Relaxed structures from a DFT study of these cases:
- a regular Si-Si bond with added 2 H near the interface of SiO2 on Si(001) (model 2)
- a regular Si-Si bond near the interface of SiO2 on Si(001) (model 2)

They can include metastable forms and reference structures, such as a clean host or a free molecule. Learned potentials proposed many of the starting structures, and made any amorphous part.

A periodic cell (H8O84Si167, charge +2), relaxed in HSE06:
259
Lattice="12.1738 0 0 0 12.1738 0 0.0833 -0.0539 29.9199" pbc="T T T"
H 12.123 8.177 0.08
Si 9.061 6.943 0.231
Si 7.016 10.738 0.557
Si 4.128 5.27 0.701
O 7.856 7.923 0.715
Si 0.963 0.383 0.79
O 8.622 5.569 0.959
Si 10.062 3.002 1.1
O 3.951 6.82 1.117
Si 11.164 7.75 1.112
H 3.541 1.232 1.215
Si 0.021 4.093 1.238
O 2.074 11.426 1.181
Si 4.93 1.759 1.259
Si 10.928 11.63 1.257
O 3.021 9.112 1.935
Si 7.329 8.852 1.972
Si 6.174 0.055 2.238
Si 1.155 2.328 2.279
Si 8.757 4.59 2.259
Si 4.765 3.768 2.391
Si 9.953 1.141 2.49
Si 12.07 6.069 2.481
Si 3.579 7.666 2.457
Si 11.019 9.656 2.484
Si 2.541 10.574 2.489
Si 6.762 4.285 3.561
Si 5.619 8.027 3.556
Si 9.056 9.207 3.641
Si 4.383 11.513 3.645
Si 7.961 0.67 3.65
Si 2.974 3.012 3.681
Si 1.817 6.684 3.719
Si 10.296 5.466 3.842
Si 11.682 1.814 3.871
Si 0.659 10.229 3.85
Si 6.164 6.143 4.922
Si 3.706 1.185 4.993
Si 7.341 2.49 5.005
Si 8.525 11.014 5.04
Si 2.421 4.846 5.059
Si 9.669 7.367 5.056
Si 4.976 9.744 5.056
Si 0.08 12.12 5.144
Si 11.009 3.659 5.16
Si 1.256 8.44 5.187
Si 4.322 5.498 6.319
Si 1.924 0.583 6.434
Si 5.519 1.853 6.366
Si 9.149 3.049 6.432
Si 7.894 6.728 6.423
Si 11.53 7.905 6.444
Si 3.137 9.113 6.424
Si 6.745 10.397 6.438
Si 10.368 11.563 6.421
Si 0.647 4.286 6.493
Si 4.921 3.687 7.73
Si 6.142 0.056 7.772
Si 9.775 1.219 7.779
Si 1.279 2.422 7.784
Si 8.548 4.895 7.768
Si 12.178 6.109 7.823
Si 3.721 7.29 7.761
Si 7.322 8.56 7.785
Si 10.973 9.75 7.791
Si 2.522 10.941 7.79
Si 11.612 1.813 9.137
Si 3.1 3.07 9.118
Si 6.741 4.276 9.129
Si 1.867 6.741 9.126
Si 5.512 7.939 9.145
Si 9.147 9.158 9.144
Si 0.654 10.362 9.12
Si 4.335 11.598 9.136
Si 7.97 0.635 9.152
Si 10.359 5.489 9.164
Si 0.055 -0.01 10.512
Si 3.704 1.241 10.488
Si 7.359 2.458 10.511
Si 10.983 3.642 10.488
Si 2.478 4.907 10.462
Si 6.168 6.121 10.48
Si 9.771 7.349 10.496
Si 1.257 8.563 10.508
Si 4.924 9.779 10.502
Si 8.572 10.985 10.517
Si 0.639 4.295 11.805
Si 4.337 5.5 11.793
Si 1.89 0.614 11.86
Si 5.533 1.815 11.852
Si 9.181 3.057 11.895
Si 7.973 6.759 11.875
Si 11.575 7.982 11.862
Si 3.079 9.228 11.851
Si 6.746 10.389 11.869
Si 10.405 11.563 11.893
Si 1.288 2.482 13.14
Si 12.162 6.124 13.144
Si 3.744 7.357 13.087
Si 9.776 1.204 13.243
Si 4.948 3.677 13.156
Si 8.603 4.947 13.223
Si 7.423 8.608 13.244
Si 6.069 -0.013 13.257
Si 11.011 9.765 13.331
Si 2.47 10.998 13.317
Si 1.884 6.742 14.325
Si 11.656 1.885 14.496
Si 3.141 3.036 14.483
Si 6.803 4.237 14.539
Si 5.544 8.027 14.491
Si 7.911 0.556 14.57
Si 10.415 5.535 14.646
Si 0.635 10.437 14.726
Si 4.288 11.552 14.727
Si 9.174 9.258 14.758
Si 2.511 4.952 15.64
Si 5.91 6.075 15.656
Si 1.381 8.451 15.823
Si 7.437 2.421 15.88
Si 11.033 3.661 15.908
Si 12.185 0.194 16.018
Si 3.69 1.305 15.975
Si 9.544 7.29 16.026
Si 4.9 9.641 16.087
Si 8.492 11.065 16.163
O 8.09 6.73 16.683
Si 0.719 4.483 17.06
Si 4.062 6.044 17.059
Si 10.126 0.309 17.218
Si 5.582 2.018 17.21
Si 9.371 2.617 17.221
Si 3.308 8.302 17.27
Si 1.828 0.887 17.365
H 8.156 6.242 17.512
Si 0.109 7.491 17.471
O 10.523 7.641 17.548
Si 6.708 10.095 17.521
O 0.337 5.931 17.801
O 5.415 3.471 17.932
H 2.229 11.907 18.204
O 5.922 0.976 18.4
Si 1.55 2.939 18.576
H 0.399 8.312 18.646
O 9.099 3.371 18.669
Si 4.316 4.385 18.68
O 10.328 9.965 18.752
O 3.054 8.534 18.875
O 3.032 3.47 19.007
Si 10.136 8.426 19.087
Si 5.96 11.679 19.05
O 8.633 7.945 19.274
Si 7.086 8.496 19.313
Si 10.589 11.504 19.254
O 6.17 7.147 19.432
O 4.493 11.313 19.619
O 12.127 11.688 19.74
O 0.649 2.945 19.91
O 4.905 4.928 20.067
Si 8.965 3.133 20.279
O 11.038 8.049 20.327
O 7.006 11.663 20.281
O 8.107 1.801 20.528
Si 2.951 8.292 20.486
O 9.623 11.8 20.514
Si 5.387 6.353 20.644
H 6.889 9.233 20.575
O 2.331 -0.004 20.817
O 1.459 7.791 20.844
O 10.425 2.894 20.894
Si 8.213 0.267 21.011
O 8.241 4.378 21.007
O 4.077 7.239 20.995
Si 3.644 11.228 20.993
Si 0.748 12.047 21.123
O 3.197 9.696 21.216
Si 11.976 2.71 21.261
Si 12.146 7.673 21.47
O 11.785 6.135 21.723
O 0.135 1.217 21.752
O 6.361 5.976 21.877
O 0.554 10.863 22.157
O 4.573 11.669 22.218
Si 7.322 4.724 22.317
H 8.115 0.127 22.461
O 0.161 3.709 22.453
O 6.513 3.38 22.734
O 11.963 8.554 22.814
Si 12.018 5.188 23.004
Si 12.115 10.07 23.404
O 8.211 5.16 23.592
O 4.927 1.516 23.767
O 1.115 5.777 23.772
O 10.663 10.687 23.756
Si 4.569 12.121 23.773
O 10.766 5.279 23.992
Si 6.066 2.601 24.095
O 3.091 11.791 24.341
Si 9.397 4.759 24.634
O 5.68 11.352 24.635
O 0.969 10.215 24.652
O 7.315 1.84 24.804
O 9.537 3.15 24.75
O 8.18 10.604 24.781
O 3.211 5.206 25.045
O 5.587 6.326 24.965
O 6.303 8.847 24.978
Si 9.703 11.059 25.013
O 5.439 3.71 25.07
O 9.64 0.505 25.191
Si 1.633 5.398 25.245
Si 8.813 1.881 25.44
Si 6.704 10.358 25.37
Si 2.298 10.836 25.374
Si 4.723 5.073 25.511
O 0.955 3.98 25.674
Si 6.019 7.569 25.905
O 3.257 9.636 25.869
O 9.176 5.449 26.08
O 1.26 6.629 26.224
O 10.311 10.162 26.206
O 2.871 2.363 26.557
O 7.346 7.213 26.75
O 1.951 11.665 26.706
Si 1.365 2.888 26.809
O 0.398 1.567 26.874
O 4.822 7.881 26.943
O 8.747 2.174 27.022
O 6.652 10.531 26.994
H 3.604 2.595 27.134
O 4.73 5.129 27.123
Si 8.257 6.002 27.298
Si 3.697 8.973 27.287
O 11.994 8.503 27.52
Si 0.848 0.193 27.643
Si 1.065 7.431 27.618
Si 11.085 9.861 27.584
O 7.297 4.78 27.775
O 11.925 11.211 27.893
O 2.4 8.289 27.961
O 5.405 2.897 28.107
O 1.225 3.676 28.195
Si 5.761 4.484 28.167
O 5.476 0.276 28.299
O 4.388 10.049 28.294
Si 5.804 10.852 28.366
O 9.268 0.144 28.535
O 9.124 6.576 28.545
Si 8.856 1.706 28.55
O 0.887 6.268 28.747
O 9.95 9.768 28.759
O 1.331 0.644 29.129
Si 5.843 1.657 29.063
O 7.436 1.806 29.304
Si 1.314 4.797 29.331
O 9.848 2.643 29.417
O 5.483 5.115 29.617
Si 9.376 11.077 29.603
O 2.864 4.788 29.839

A periodic cell (H8O84Si167, charge +1, net moment 1 μB), relaxed in HSE06:
259
Lattice="12.1738 0 0 0 12.1738 0 0.0833 -0.0539 29.9199" pbc="T T T"
H 12.101 8.153 0.076
Si 9.05 6.939 0.236
Si 7.028 10.741 0.549
Si 4.112 5.25 0.688
O 7.836 7.918 0.7
Si 0.939 0.394 0.825
O 8.6 5.564 0.956
Si 10.059 3.003 1.116
O 3.889 6.795 1.099
Si 11.145 7.743 1.117
H 3.529 1.224 1.162
Si 4.917 1.752 1.242
Si 0.017 4.096 1.24
O 2.046 11.42 1.177
Si 10.913 11.632 1.275
O 2.982 9.092 1.92
Si 7.308 8.842 1.96
Si 6.152 0.044 2.227
Si 1.13 2.328 2.301
Si 8.733 4.583 2.256
Si 4.741 3.752 2.385
Si 3.542 7.646 2.443
Si 9.924 1.138 2.497
Si 12.043 6.061 2.489
Si 10.991 9.646 2.484
Si 2.513 10.556 2.479
Si 5.587 8.004 3.533
Si 7.929 0.655 3.648
Si 6.736 4.265 3.554
Si 9.027 9.187 3.635
Si 4.357 11.491 3.629
Si 2.955 2.996 3.685
Si 1.789 6.666 3.72
Si 10.267 5.451 3.843
Si 0.631 10.213 3.845
Si 11.649 1.805 3.881
Si 6.125 6.12 4.909
Si 3.674 1.157 4.984
Si 7.305 2.469 5.003
Si 4.936 9.714 5.037
Si 8.487 10.991 5.029
Si 2.385 4.825 5.059
Si 9.629 7.347 5.054
Si 0.042 12.099 5.136
Si 10.968 3.644 5.167
Si 1.215 8.418 5.181
Si 4.284 5.469 6.314
Si 1.887 0.556 6.421
Si 5.484 1.821 6.358
Si 9.109 3.023 6.435
Si 7.85 6.696 6.414
Si 11.491 7.879 6.438
Si 3.096 9.084 6.41
Si 6.704 10.359 6.42
Si 10.329 11.537 6.409
Si 0.611 4.259 6.493
Si 4.876 3.649 7.72
Si 3.671 7.26 7.749
Si 6.096 0.011 7.752
Si 9.736 1.186 7.773
Si 1.238 2.386 7.777
Si 8.496 4.864 7.768
Si 12.133 6.08 7.817
Si 7.269 8.522 7.773
Si 10.924 9.722 7.779
Si 2.469 10.909 7.771
Si 7.925 0.58 9.129
Si 11.576 1.769 9.135
Si 3.058 3.023 9.112
Si 6.684 4.238 9.124
Si 1.819 6.707 9.119
Si 5.455 7.907 9.133
Si 9.098 9.111 9.123
Si 0.602 10.329 9.106
Si 4.28 11.559 9.107
Si 10.314 5.45 9.156
Si 2.434 4.864 10.444
Si 3.654 1.182 10.476
Si 7.291 2.392 10.478
Si 10.939 3.599 10.477
Si 6.091 6.085 10.47
Si 9.72 7.308 10.483
Si 1.199 8.533 10.493
Si 4.847 9.748 10.479
Si 8.518 10.926 10.497
Si 12.184 12.117 10.52
Si 5.472 1.764 11.84
Si 9.119 2.971 11.841
Si 0.607 4.236 11.793
Si 4.261 5.469 11.798
Si 7.905 6.729 11.838
Si 3.008 9.192 11.841
Si 6.668 10.368 11.828
Si 1.857 0.546 11.871
Si 11.527 7.931 11.851
Si 10.352 11.476 11.882
Si 1.252 2.42 13.133
Si 4.876 3.621 13.129
Si 8.463 4.851 13.124
Si 12.152 6.081 13.126
Si 3.637 7.333 13.085
Si 9.699 1.116 13.206
Si 7.291 8.579 13.187
Si 6.018 12.119 13.257
Si 10.982 9.691 13.351
Si 2.421 10.93 13.355
Si 11.61 1.72 14.421
Si 10.365 5.244 14.406
Si 1.817 6.73 14.398
Si 3.087 3.005 14.488
Si 6.683 4.223 14.498
Si 5.434 7.957 14.453
Si 7.85 0.531 14.587
Si 9.043 9.254 14.651
Si 0.607 10.326 14.799
Si 4.266 11.488 14.753
H 10.022 6.289 15.614
Si 2.513 4.939 15.667
Si 6.078 6.123 15.715
Si 7.383 2.442 15.846
Si 10.986 3.476 15.787
Si 12.16 0.121 16.03
Si 3.668 1.266 15.966
Si 1.374 8.391 15.996
Si 4.945 9.576 16.106
Si 8.931 7.416 16.189
Si 8.477 11.03 16.158
O 7.543 6.621 16.397
Si 0.608 4.403 16.913
Si 4.123 6.001 17.043
Si 10.111 0.266 17.245
Si 5.564 1.979 17.198
Si 9.326 2.57 17.188
Si 3.369 8.272 17.322
Si 1.803 0.891 17.353
O 12.026 5.77 17.438
Si 6.792 9.968 17.546
Si 0.192 7.331 17.706
O 5.321 3.329 18.07
O 10.955 8.056 18.056
O 6.06 0.845 18.237
H 2.178 11.924 18.224
Si 1.472 2.976 18.521
O 9.135 3.34 18.641
Si 4.274 4.381 18.71
H 1.034 7.347 18.904
O 3.16 8.569 18.934
O 2.903 3.578 19.03
Si 6.047 11.616 19.022
O 9.936 10.158 19.16
Si 7.259 8.392 19.382
Si 10.238 8.607 19.396
Si 10.507 11.648 19.404
O 6.285 7.085 19.466
O 8.807 7.869 19.514
O 4.558 11.404 19.619
O 0.497 2.947 19.806
O 12.081 11.703 19.828
O 4.874 4.937 20.096
Si 8.928 3.179 20.248
O 7.1 11.677 20.249
O 7.92 1.952 20.512
Si 3.075 8.354 20.549
O 11.226 8.515 20.643
H 6.952 9.208 20.576
O 9.668 0.041 20.663
Si 5.44 6.341 20.656
O 2.346 0.015 20.784
O 10.344 2.851 20.937
Si 8.143 0.444 21.04
O 8.287 4.467 20.987
O 4.193 7.294 21.041
O 1.613 7.882 21.038
Si 3.699 11.309 20.983
Si 11.921 2.742 21.214
Si 0.772 12.096 21.157
O 3.342 9.767 21.255
Si 0.121 7.855 21.655
O 0.203 1.3 21.765
O 11.8 6.329 21.775
O 6.377 5.971 21.919
O 4.586 11.811 22.219
O 0.128 3.825 22.326
Si 7.384 4.756 22.317
O 0.642 10.953 22.255
H 7.951 0.311 22.483
O 6.605 3.399 22.752
Si 12.037 5.273 22.965
O 12.2 8.624 23.079
Si 12.21 10.185 23.522
O 8.274 5.194 23.596
O 1.17 5.77 23.744
Si 4.615 0.027 23.784
O 4.979 1.591 23.816
O 10.717 10.749 23.788
O 10.823 5.323 24.008
Si 6.14 2.653 24.117
O 3.158 11.89 24.408
Si 9.454 4.791 24.637
O 5.73 11.392 24.607
O 7.371 1.875 24.837
O 9.598 3.182 24.766
O 0.993 10.428 24.807
O 8.221 10.65 24.79
O 3.248 5.204 25.04
O 5.602 6.375 24.962
O 6.346 8.885 24.97
Si 9.743 11.098 25.034
O 5.527 3.772 25.09
O 9.689 0.54 25.233
Si 1.667 5.394 25.22
Si 6.739 10.399 25.358
Si 8.87 1.92 25.46
Si 4.76 5.11 25.512
Si 2.384 10.951 25.465
O 0.986 3.976 25.645
Si 6.056 7.61 25.897
O 3.314 9.699 25.887
O 9.214 5.467 26.089
O 1.289 6.617 26.214
O 10.331 10.179 26.222
O 2.905 2.423 26.598
O 7.383 7.238 26.736
Si 1.38 2.905 26.802
O 2.107 11.738 26.841
O 0.443 1.561 26.855
O 4.869 7.92 26.945
O 8.794 2.217 27.041
O 6.665 10.56 26.985
O 4.752 5.167 27.126
H 3.625 2.653 27.191
Si 8.283 6.022 27.293
Si 3.734 8.999 27.293
O 12.027 8.504 27.512
Si 1.098 7.432 27.602
Si 11.13 9.871 27.581
Si 0.898 0.22 27.677
O 7.313 4.811 27.779
O 2.433 8.295 27.937
O 11.998 11.207 27.872
O 5.428 2.921 28.103
O 1.158 3.694 28.178
Si 5.779 4.51 28.168
O 5.493 0.296 28.29
O 4.416 10.06 28.322
Si 5.827 10.873 28.364
O 9.285 0.151 28.53
O 9.142 6.587 28.549
Si 8.877 1.716 28.557
O 0.923 6.283 28.748
O 10 9.785 28.763
Si 5.859 1.675 29.057
O 1.292 0.706 29.175
O 7.452 1.814 29.303
Si 1.309 4.797 29.322
O 9.867 2.644 29.432
O 5.486 5.122 29.624
Si 9.395 11.083 29.599
O 2.87 4.739 29.8

A periodic cell (H8O84Si167), relaxed in HSE06:
259
Lattice="12.1738 0 0 0 12.1738 0 0.0833 -0.0539 29.9199" pbc="T T T"
H 12.098 8.164 0.07
Si 9.045 6.939 0.22
Si 7.037 10.746 0.556
Si 4.106 5.248 0.686
O 7.835 7.924 0.681
Si 0.931 0.41 0.844
O 8.593 5.569 0.948
Si 10.051 3.008 1.109
O 3.887 6.797 1.085
Si 11.14 7.747 1.106
H 3.525 1.224 1.163
Si 4.912 1.751 1.241
Si 0.01 4.094 1.238
O 2.042 11.428 1.168
Si 10.912 11.642 1.287
O 2.982 9.098 1.902
Si 7.311 8.841 1.954
Si 6.151 0.048 2.227
Si 1.126 2.337 2.313
Si 8.73 4.589 2.251
Si 4.739 3.754 2.381
Si 3.54 7.652 2.429
Si 9.919 1.15 2.499
Si 12.041 6.066 2.477
Si 10.988 9.648 2.48
Si 2.511 10.561 2.469
Si 6.735 4.27 3.547
Si 5.585 8.008 3.519
Si 7.926 0.662 3.649
Si 9.025 9.188 3.63
Si 4.353 11.495 3.623
Si 2.954 3.003 3.685
Si 1.788 6.675 3.708
Si 10.266 5.458 3.834
Si 0.631 10.218 3.837
Si 11.642 1.815 3.888
Si 6.126 6.128 4.898
Si 3.673 1.162 4.978
Si 7.302 2.478 4.999
Si 9.631 7.351 5.049
Si 4.935 9.716 5.026
Si 8.486 10.994 5.024
Si 2.384 4.837 5.051
Si 0.042 12.104 5.133
Si 10.964 3.656 5.167
Si 1.216 8.425 5.173
Si 4.285 5.482 6.302
Si 1.889 0.561 6.418
Si 5.479 1.831 6.352
Si 9.103 3.034 6.431
Si 7.85 6.703 6.405
Si 11.493 7.886 6.432
Si 3.097 9.092 6.402
Si 6.7 10.361 6.408
Si 10.329 11.54 6.405
Si 0.611 4.271 6.486
Si 6.091 0.014 7.736
Si 4.874 3.666 7.708
Si 3.673 7.27 7.74
Si 9.732 1.194 7.761
Si 1.242 2.397 7.767
Si 8.492 4.875 7.764
Si 12.133 6.089 7.813
Si 7.273 8.53 7.763
Si 10.928 9.728 7.775
Si 2.477 10.916 7.77
Si 7.915 0.583 9.107
Si 11.575 1.78 9.115
Si 3.058 3.05 9.101
Si 6.677 4.252 9.119
Si 10.311 5.461 9.149
Si 1.823 6.719 9.111
Si 5.46 7.912 9.12
Si 9.101 9.117 9.117
Si 0.609 10.334 9.103
Si 4.288 11.568 9.11
Si 2.425 4.881 10.447
Si 3.664 1.212 10.459
Si 7.282 2.392 10.453
Si 10.937 3.603 10.46
Si 6.087 6.099 10.469
Si 9.715 7.316 10.481
Si 1.207 8.537 10.491
Si 4.873 9.75 10.474
Si 8.523 10.942 10.481
Si 12.184 12.132 10.499
Si 1.855 0.597 11.833
Si 5.474 1.785 11.84
Si 9.109 2.958 11.801
Si 0.585 4.273 11.788
Si 4.254 5.489 11.802
Si 7.903 6.72 11.84
Si 11.528 7.938 11.845
Si 3.031 9.198 11.825
Si 6.699 10.352 11.831
Si 10.358 11.489 11.863
Si 1.238 2.459 13.117
Si 4.88 3.647 13.139
Si 8.484 4.815 13.083
Si 12.076 6.078 13.142
Si 3.64 7.35 13.107
Si 9.708 1.128 13.185
Si 7.357 8.582 13.212
Si 6.035 12.121 13.231
Si 10.981 9.711 13.325
Si 2.45 10.984 13.276
Si 11.588 1.806 14.417
Si 1.758 6.773 14.369
Si 3.067 3.053 14.479
Si 6.71 4.237 14.488
Si 10.231 5.412 14.486
Si 5.478 7.965 14.451
Si 7.874 0.49 14.561
Si 9.144 9.122 14.724
Si 0.647 10.402 14.685
Si 4.264 11.518 14.71
Si 2.497 5.004 15.652
Si 6.232 6.174 15.732
Si 7.393 2.407 15.806
Si 10.932 3.563 15.786
Si 3.664 1.294 15.933
Si 9.272 7.053 15.911
Si 1.293 8.486 15.921
Si 12.176 0.156 15.95
Si 4.875 9.59 16.063
Si 8.497 10.959 16.121
O 7.707 6.642 16.367
H 0.058 8.172 16.689
Si 0.582 4.486 16.912
Si 4.166 6.062 16.975
Si 10.136 0.207 17.173
Si 5.562 2.013 17.163
Si 9.319 2.482 17.174
Si 1.794 0.924 17.31
Si 3.261 8.275 17.266
O 12.087 5.874 17.516
Si 6.716 10.026 17.494
Si 10.546 6.358 17.775
O 5.327 3.416 17.948
H 9.749 5.186 18.191
H 2.168 11.974 18.202
O 6.006 0.959 18.311
Si 1.476 3.018 18.466
Si 4.273 4.436 18.628
O 9 3.064 18.691
O 3.027 8.545 18.874
O 10.473 9.968 18.868
O 2.922 3.604 18.958
O 10.671 7.358 19.027
Si 6.002 11.669 18.975
Si 10.669 11.532 19.267
O 6.322 7.133 19.498
Si 7.01 8.624 19.471
O 4.534 11.43 19.617
O 0.537 2.968 19.783
Si 10.145 8.667 19.762
O 12.178 11.803 19.824
O 4.891 4.953 20.026
O 8.552 8.559 20
O 7.092 11.626 20.172
Si 8.906 3.037 20.308
Si 2.971 8.345 20.483
H 6.239 9.349 20.502
O 9.686 11.902 20.504
Si 5.408 6.361 20.616
O 8.035 1.777 20.788
O 2.393 0.069 20.862
O 10.38 2.854 20.918
O 1.468 7.943 20.934
Si 8.228 0.196 21.029
O 8.222 4.357 20.959
O 4.101 7.27 20.959
Si 3.7 11.289 20.986
O 11.037 8.823 21.091
Si 0.81 -0.008 21.19
Si 11.957 2.794 21.186
O 3.278 9.752 21.192
O 0.249 1.376 21.796
Si 0.075 7.985 21.765
O 6.335 5.958 21.889
O 11.719 6.467 21.852
O 4.613 11.691 22.248
O 0.133 3.933 22.253
Si 7.336 4.734 22.278
O 0.643 11.035 22.301
H 8.097 12.035 22.446
O 6.536 3.405 22.747
Si 12.007 5.341 22.957
O 0.235 8.681 23.226
O 8.256 5.171 23.543
Si 0.08 10.256 23.58
Si 4.635 -0.009 23.786
O 4.975 1.558 23.774
O 1.143 5.808 23.751
O 10.726 10.742 23.81
O 10.803 5.309 24.014
Si 6.106 2.639 24.102
O 3.184 11.902 24.442
Si 9.419 4.782 24.607
O 5.75 11.393 24.645
O 7.346 1.872 24.823
O 9.57 3.175 24.754
O 8.23 10.604 24.811
O 0.972 10.575 24.895
O 3.228 5.214 25.029
O 5.598 6.346 24.966
O 6.324 8.87 24.974
Si 9.742 11.09 25.044
O 5.48 3.736 25.094
O 9.659 0.532 25.227
Si 1.647 5.408 25.214
Si 8.842 1.915 25.449
Si 6.745 10.374 25.376
Si 4.735 5.089 25.508
Si 2.401 11.007 25.523
O 0.963 3.988 25.633
Si 6.032 7.591 25.896
O 3.288 9.717 25.923
O 9.164 5.464 26.057
O 1.286 6.62 26.229
O 10.336 10.196 26.248
O 2.906 2.475 26.55
Si 1.374 2.92 26.786
O 7.353 7.234 26.751
O 0.449 1.567 26.854
O 4.833 7.9 26.93
O 2.171 11.795 26.911
O 8.771 2.211 27.032
O 6.675 10.527 27.004
O 4.729 5.148 27.123
H 3.612 2.619 27.185
Si 8.259 6.012 27.282
Si 3.723 8.994 27.311
O 12.027 8.507 27.52
Si 1.093 7.431 27.616
Si 11.146 9.883 27.595
Si 0.913 0.244 27.7
O 7.294 4.796 27.77
O 12.034 11.209 27.878
O 2.426 8.291 27.964
O 5.416 2.903 28.1
O 1.161 3.7 28.167
Si 5.761 4.494 28.161
O 5.494 0.278 28.289
O 4.43 10.033 28.344
Si 5.837 10.856 28.379
O 9.293 0.156 28.528
O 9.131 6.572 28.533
Si 8.87 1.717 28.55
O 0.91 6.281 28.758
O 10.021 9.797 28.78
Si 5.853 1.66 29.056
O 1.27 0.75 29.198
O 7.445 1.804 29.298
Si 1.303 4.792 29.323
O 9.854 2.654 29.422
O 5.476 5.112 29.616
Si 9.402 11.096 29.607
O 2.862 4.735 29.802
